Relaxed surfaces of Sb4Se3S3 (P21/m)

Miller indices refer to the conventional cell with roughly a = 11.3 Å, b = 4.0 Å, c = 12.6 Å, beta = 91.0°. A slab's termination, or an adsorbate's site, needn't be the most stable one. Unless it was free, the lattice is the bulk crystal's, which may come from another functional.

A (103) slab with CO added as an adsorbate (1 C, 1 O, 36 S, 48 Sb and 36 Se atoms), relaxed in r2SCAN+rVV10 with the first 60 atoms held:
122
Lattice="7.8255 0 0 0 36.3024 0 0 0 27.8512" pbc="T T F"
Se 2.935 29.777 6.16
Se 6.847 29.777 6.16
S 0.978 26.533 6.606
S 4.891 26.533 6.606
Se 2.935 15.588 7.101
Se 6.847 15.588 7.101
Sb 0.978 13.617 7.35
Sb 4.891 13.617 7.35
Sb 0.978 31.221 7.524
Sb 4.891 31.221 7.524
Sb 2.935 27.642 7.739
Sb 6.847 27.642 7.739
Sb 0.978 9.06 7.919
Sb 4.891 9.06 7.919
S 2.935 11.612 7.861
S 6.847 11.612 7.861
Se 2.935 7.329 8.277
Se 6.847 7.329 8.277
Se 0.978 18.166 8.96
Se 4.891 18.166 8.96
S 2.935 32.583 9.165
S 6.847 32.583 9.165
S 0.978 29.615 9.338
S 4.891 29.615 9.338
Se 2.935 4.099 9.605
Se 6.847 4.099 9.605
Sb 2.935 16.48 9.603
Sb 6.847 16.48 9.603
S 0.978 1.064 9.816
S 4.891 1.064 9.816
S 0.978 13.876 9.771
S 4.891 13.876 9.771
Sb 2.935 11.847 10.295
Sb 6.847 11.847 10.295
Se 0.978 9.818 10.417
Se 4.891 9.818 10.417
Sb 0.978 34.534 10.742
Sb 4.891 34.534 10.742
Sb 0.978 5.566 10.939
Sb 4.891 5.566 10.939
Sb 2.935 30.919 10.961
Sb 6.847 30.919 10.961
Se 2.935 26.419 11.068
Se 6.847 26.419 11.068
Sb 2.935 1.981 11.192
Sb 6.847 1.981 11.192
Sb 0.978 24.467 11.204
Sb 4.891 24.467 11.204
Sb 0.978 19.855 11.679
Sb 4.891 19.855 11.679
S 2.935 22.388 11.729
S 6.847 22.388 11.729
S 2.935 35.31 12.174
S 6.847 35.31 12.174
Se 0.978 32.347 12.325
Se 4.891 32.347 12.325
Se 2.935 18.211 12.369
Se 6.847 18.211 12.369
S 2.935 6.852 12.62
S 6.847 6.852 12.62
S 0.978 3.892 12.733
S 4.891 3.891 12.733
Se 2.935 14.706 13.037
Se 6.847 14.706 13.037
Se 0.978 28.836 12.986
Se 4.891 28.836 12.986
S 0.978 11.74 13.181
S 4.891 11.74 13.181
S 0.978 24.655 13.621
S 4.891 24.655 13.621
Sb 2.934 27.189 13.67
Sb 6.847 27.189 13.67
Sb 2.935 22.576 14.147
Sb 6.847 22.575 14.147
Sb 0.978 8.761 14.162
Sb 4.891 8.761 14.163
Se 0.978 20.624 14.283
Se 4.891 20.624 14.283
Sb 2.934 5.175 14.414
Sb 6.848 5.175 14.413
Sb 0.978 16.137 14.401
Sb 4.891 16.138 14.401
Sb 2.935 12.515 14.613
Sb 6.847 12.515 14.613
Se 2.934 0.931 14.931
Se 6.846 0.93 14.933
Sb 0.976 35.197 15.054
Sb 4.891 35.206 15.056
S 2.934 9.682 15.538
S 6.847 9.682 15.538
S 2.934 33.176 15.581
S 6.847 33.177 15.581
Se 0.978 6.644 15.747
Se 4.891 6.643 15.748
Sb 0.978 30.565 15.754
Sb 4.89 30.564 15.752
S 2.935 17.44 16.026
S 6.847 17.441 16.026
S 0.978 14.474 16.198
S 4.891 14.474 16.198
Se 2.934 28.879 16.397
Se 6.847 28.878 16.396
Se 0.975 3.417 17.078
Se 4.891 3.413 17.083
Sb 2.931 1.683 17.427
Sb 6.845 1.678 17.434
S 0.979 35.434 17.489
S 4.89 35.443 17.49
Sb 0.978 19.419 17.637
Sb 4.891 19.419 17.637
Sb 2.935 15.832 17.836
Sb 6.847 15.831 17.836
Sb 2.935 33.437 18.001
Sb 6.846 33.436 18.002
Se 4.891 31.464 18.25
Se 0.977 31.465 18.252
S 2.935 20.518 18.781
S 6.847 20.518 18.781
Se 0.978 17.278 19.202
Se 4.891 17.278 19.202
C 4.783 1.823 20.459
O 4.444 2.554 21.248

A (103) slab with CO added as an adsorbate (1 C, 1 O, 36 S, 48 Sb and 36 Se atoms), relaxed in r2SCAN+rVV10 with the first 60 atoms held:
122
Lattice="7.8255 0 0 0 36.3024 0 0 0 27.8512" pbc="T T F"
Se 2.935 29.777 6.16
Se 6.847 29.777 6.16
S 0.978 26.533 6.606
S 4.891 26.533 6.606
Se 2.935 15.588 7.101
Se 6.847 15.588 7.101
Sb 0.978 13.617 7.35
Sb 4.891 13.617 7.35
Sb 0.978 31.221 7.524
Sb 4.891 31.221 7.524
Sb 2.935 27.642 7.739
Sb 6.847 27.642 7.739
Sb 0.978 9.06 7.919
Sb 4.891 9.06 7.919
S 2.935 11.612 7.861
S 6.847 11.612 7.861
Se 2.935 7.329 8.277
Se 6.847 7.329 8.277
Se 0.978 18.166 8.96
Se 4.891 18.166 8.96
S 2.935 32.583 9.165
S 6.847 32.583 9.165
S 0.978 29.615 9.338
S 4.891 29.615 9.338
Se 2.935 4.099 9.605
Se 6.847 4.099 9.605
Sb 2.935 16.48 9.603
Sb 6.847 16.48 9.603
S 0.978 1.064 9.816
S 4.891 1.064 9.816
S 0.978 13.876 9.771
S 4.891 13.876 9.771
Sb 2.935 11.847 10.295
Sb 6.847 11.847 10.295
Se 0.978 9.818 10.417
Se 4.891 9.818 10.417
Sb 0.978 34.534 10.742
Sb 4.891 34.534 10.742
Sb 0.978 5.566 10.939
Sb 4.891 5.566 10.939
Sb 2.935 30.919 10.961
Sb 6.847 30.919 10.961
Se 2.935 26.419 11.068
Se 6.847 26.419 11.068
Sb 2.935 1.981 11.192
Sb 6.847 1.981 11.192
Sb 0.978 24.467 11.204
Sb 4.891 24.467 11.204
Sb 0.978 19.855 11.679
Sb 4.891 19.855 11.679
S 2.935 22.388 11.729
S 6.847 22.388 11.729
S 2.935 35.31 12.174
S 6.847 35.31 12.174
Se 0.978 32.347 12.325
Se 4.891 32.347 12.325
Se 2.935 18.211 12.369
Se 6.847 18.211 12.369
S 2.935 6.852 12.62
S 6.847 6.852 12.62
S 0.98 3.893 12.735
S 4.888 3.893 12.735
Se 2.934 14.673 13.019
Se 0.978 28.841 12.988
Se 4.89 28.841 12.988
Se 6.846 14.681 13.057
S 0.957 11.73 13.193
S 4.91 11.73 13.193
S 0.983 24.657 13.623
S 4.886 24.657 13.623
Sb 2.934 27.19 13.665
Sb 6.846 27.198 13.668
Sb 2.934 22.605 14.144
Sb 0.987 8.756 14.154
Sb 4.882 8.756 14.154
Sb 6.847 22.57 14.156
Se 0.983 20.635 14.282
Se 4.886 20.635 14.282
Sb 2.935 5.171 14.411
Sb 6.848 5.176 14.415
Sb 0.967 16.118 14.352
Sb 4.902 16.12 14.353
Sb 6.846 12.41 14.638
Sb 2.934 12.505 14.62
Se 2.931 0.924 14.936
Se 6.843 0.923 14.937
Sb 0.969 35.195 15.059
Sb 4.882 35.191 15.059
S 2.934 9.67 15.54
S 6.847 9.673 15.542
S 2.932 33.171 15.584
S 6.844 33.172 15.585
Se 0.976 6.645 15.746
Se 4.893 6.645 15.746
Sb 0.976 30.555 15.756
Sb 4.887 30.556 15.757
S 2.933 17.468 15.976
S 6.847 17.482 15.974
S 1.006 14.505 16.207
S 4.86 14.505 16.207
Se 2.932 28.873 16.404
Se 6.845 28.871 16.401
Se 0.975 3.419 17.072
Se 4.888 3.419 17.071
Sb 2.931 1.687 17.43
Sb 6.844 1.689 17.43
Sb 1.033 19.356 17.407
Sb 4.841 19.355 17.406
S 0.976 35.431 17.492
S 4.886 35.431 17.493
Sb 2.935 15.834 17.779
Sb 6.848 15.904 17.825
Sb 2.932 33.433 18.005
Sb 6.844 33.428 18.006
S 6.847 20.577 18.176
Se 0.975 31.458 18.254
Se 4.889 31.458 18.255
Se 0.98 17.39 19.124
Se 4.888 17.39 19.124
S 2.925 20.361 21.152
C 2.923 18.957 21.828
O 2.926 17.915 22.334

A (103) slab (36 S, 48 Sb and 36 Se atoms), relaxed in HSE06+D4 with the first 60 atoms held:
120
Lattice="7.8255 0 0 0 36.3024 0 0 0 27.8512" pbc="T T F"
Se 2.935 29.777 6.16
Se 6.847 29.777 6.16
S 0.978 26.533 6.606
S 4.891 26.533 6.606
Se 2.935 15.588 7.101
Se 6.847 15.588 7.101
Sb 0.978 13.617 7.35
Sb 4.891 13.617 7.35
Sb 0.978 31.221 7.524
Sb 4.891 31.221 7.524
Sb 2.935 27.642 7.739
Sb 6.847 27.642 7.739
Sb 0.978 9.06 7.919
Sb 4.891 9.06 7.919
S 2.935 11.612 7.861
S 6.847 11.612 7.861
Se 2.935 7.329 8.277
Se 6.847 7.329 8.277
Se 0.978 18.166 8.96
Se 4.891 18.166 8.96
S 2.935 32.583 9.165
S 6.847 32.583 9.165
S 0.978 29.615 9.338
S 4.891 29.615 9.338
Se 2.935 4.099 9.605
Se 6.847 4.099 9.605
Sb 2.935 16.48 9.603
Sb 6.847 16.48 9.603
S 0.978 1.064 9.816
S 4.891 1.064 9.816
S 0.978 13.876 9.771
S 4.891 13.876 9.771
Sb 2.935 11.847 10.295
Sb 6.847 11.847 10.295
Se 0.978 9.818 10.417
Se 4.891 9.818 10.417
Sb 0.978 34.534 10.742
Sb 4.891 34.534 10.742
Sb 0.978 5.566 10.939
Sb 4.891 5.566 10.939
Sb 2.935 30.919 10.961
Sb 6.847 30.919 10.961
Se 2.935 26.419 11.068
Se 6.847 26.419 11.068
Sb 2.935 1.981 11.192
Sb 6.847 1.981 11.192
Sb 0.978 24.467 11.204
Sb 4.891 24.467 11.204
Sb 0.978 19.855 11.679
Sb 4.891 19.855 11.679
S 2.935 22.388 11.729
S 6.847 22.388 11.729
S 2.935 35.31 12.174
S 6.847 35.31 12.174
Se 0.978 32.347 12.325
Se 4.891 32.347 12.325
Se 2.935 18.211 12.369
Se 6.847 18.211 12.369
S 2.935 6.852 12.62
S 6.847 6.852 12.62
S 0.978 3.897 12.713
S 4.891 3.897 12.713
Se 2.935 14.617 12.864
Se 6.847 14.617 12.864
Se 0.978 28.828 12.888
Se 4.891 28.828 12.888
S 0.978 11.695 13.09
S 4.891 11.695 13.09
S 0.978 24.668 13.602
S 4.891 24.668 13.602
Sb 2.935 27.226 13.621
Sb 6.847 27.226 13.621
Sb 0.978 8.733 14.065
Sb 4.891 8.733 14.065
Sb 2.935 22.6 14.122
Sb 6.847 22.6 14.122
Sb 0.978 16.032 14.182
Sb 4.891 16.032 14.182
Se 0.978 20.671 14.243
Se 4.891 20.671 14.243
Sb 2.935 5.177 14.387
Sb 6.847 5.177 14.387
Sb 2.935 12.471 14.493
Sb 6.847 12.471 14.493
Se 2.935 0.954 14.777
Se 6.847 0.954 14.777
Sb 0.978 35.265 14.899
Sb 4.891 35.265 14.899
S 2.935 9.662 15.407
S 6.847 9.662 15.407
S 2.935 33.261 15.412
S 6.847 33.261 15.412
Sb 0.978 30.705 15.555
Sb 4.891 30.705 15.555
Se 0.978 6.644 15.674
Se 4.891 6.644 15.674
S 2.935 17.314 15.784
S 6.847 17.314 15.784
S 0.978 14.397 15.982
S 4.891 14.397 15.982
Se 2.935 29.044 16.208
Se 6.847 29.044 16.208
Se 0.978 3.407 16.878
Se 4.891 3.407 16.878
Sb 2.935 1.695 17.256
Sb 6.847 1.695 17.256
Sb 0.978 19.249 17.292
Sb 4.891 19.249 17.292
S 0.978 35.513 17.314
S 4.891 35.513 17.314
Sb 2.935 15.743 17.608
Sb 6.847 15.743 17.608
Sb 2.935 33.516 17.814
Sb 6.847 33.516 17.814
Se 0.978 31.574 18.044
Se 4.891 31.574 18.044
S 2.935 20.407 18.348
S 6.847 20.407 18.348
Se 0.978 17.176 18.938
Se 4.891 17.176 18.938
